Relaxed structures: P63/mmc V2AlC(10-10) on Pm-3m FeRh(110)

1 cell of V2AlC(10-10) on 3 of FeRh(110), with [1-210] along [001]; the film is strained by +3.6% and −3.3% in the plane and +0.6% along its normal. The learned potential PET-MAD placed the film on the substrate, for up to three pairs of terminations. DFT then relaxed up to 6 Å on each side of the interface, with the rest of the substrate held and the rest of the film rigid, and the same atoms of each slab alone.

The interface (10 Al, 10 C, 18 Fe, 18 Rh and 20 V atoms), relaxed in r2SCAN+rVV10:
76
Lattice="2.9844 0 0 0 12.6616 0 0 0 38.4" pbc="T T F"
Rh 1.492 0 7.056
Fe 0 2.11 7.056
Rh 1.492 4.221 7.056
Fe 0 6.331 7.056
Rh 1.492 8.441 7.056
Fe 0 10.551 7.056
Fe 0 0 9.166
Rh 1.492 2.11 9.166
Fe 0 4.221 9.166
Rh 1.492 6.331 9.166
Fe 0 8.441 9.166
Rh 1.492 10.551 9.166
Rh 1.492 0 11.276
Fe 0 2.11 11.276
Rh 1.492 4.221 11.276
Fe 0 6.331 11.276
Rh 1.492 8.441 11.276
Fe 0 10.551 11.276
Rh 1.492 6.331 13.321
Rh 1.492 2.079 13.411
Fe 0 4.19 13.353
Fe 0 8.471 13.353
Rh 1.492 10.582 13.41
Fe 0 0 13.479
Fe 0 6.331 15.347
Rh 1.492 4.197 15.408
Rh 1.492 8.464 15.409
Rh 1.492 0 15.645
Fe 0 2.077 15.605
Fe 0 10.585 15.604
Rh 1.492 6.33 17.356
Fe 0 4.189 17.493
Fe 0 8.472 17.493
Rh 1.492 2.065 17.661
Rh 1.492 10.595 17.66
Fe 0 -0.001 18.05
Al 0 6.33 19.266
V 1.492 4.198 19.453
V 1.492 8.463 19.453
C 0 2.939 19.925
C 0 9.722 19.926
V 1.493 1.975 20.823
V 1.492 10.686 20.823
Al 1.492 6.33 21.368
Al 0 0 21.721
V 0 4.174 21.737
V 0 8.487 21.738
C 1.493 3.067 22.532
C 1.492 9.594 22.532
V 0.001 2.047 23.407
V 0 10.614 23.407
Al 0 6.33 23.552
Al 1.493 0 24.228
V 1.493 4.222 24.191
V 1.492 8.439 24.192
C 0.001 3.165 25.062
C 2.983 9.496 25.062
V 1.494 2.09 25.914
Al 1.493 6.33 25.884
V 1.493 10.572 25.914
V 0.001 4.27 26.701
V 0.001 8.391 26.702
Al 0.001 12.659 26.719
C 1.494 3.223 27.555
C 1.493 9.438 27.556
Al 0.004 6.329 28.337
V 0.004 2.124 28.416
V 0.002 10.536 28.419
Al 1.494 12.66 29.14
V 1.495 4.317 29.203
V 1.495 8.339 29.201
C 0.003 3.369 30.15
C 0.003 9.285 30.15
V 1.498 2.165 30.669
V 1.499 10.489 30.672
Al 0.001 12.655 31.431

The strained slab of P63/mmc V2AlC(10-10) alone (10 Al, 10 C and 20 V atoms), relaxed in r2SCAN+rVV10:
40
Lattice="2.9844 0 0 0 12.6616 0 0 0 25.92" pbc="T T F"
Al 2.983 6.332 6.426
V 1.49 4.261 7.316
V 1.49 8.403 7.316
C 2.982 3.05 7.835
C 2.982 9.613 7.835
V 1.49 2.09 8.775
V 1.489 10.573 8.775
Al 1.489 6.332 8.915
Al 2.982 0.001 9.565
V 2.981 4.212 9.634
V 2.981 8.452 9.634
C 1.489 3.119 10.461
C 1.489 9.545 10.461
V 2.982 2.063 11.308
Al 2.981 6.332 11.315
V 2.981 10.601 11.308
Al 1.489 0.001 12.103
V 1.489 4.242 12.1
V 1.488 8.422 12.101
C 2.981 3.167 12.961
C 2.98 9.498 12.961
V 1.49 2.092 13.813
Al 1.489 6.331 13.784
V 1.489 10.573 13.813
Al 2.982 -0.001 14.618
V 2.982 4.271 14.6
V 2.982 8.393 14.601
C 1.49 3.225 15.454
C 1.49 9.439 15.455
Al 0 6.331 16.236
V 0 2.126 16.316
V 2.983 10.537 16.318
Al 1.49 0 17.039
V 1.492 4.318 17.102
V 1.491 8.34 17.101
C 2.984 3.371 18.049
C 2.984 9.286 18.049
V 1.494 2.167 18.568
V 1.495 10.49 18.571
Al 2.982 12.656 19.33
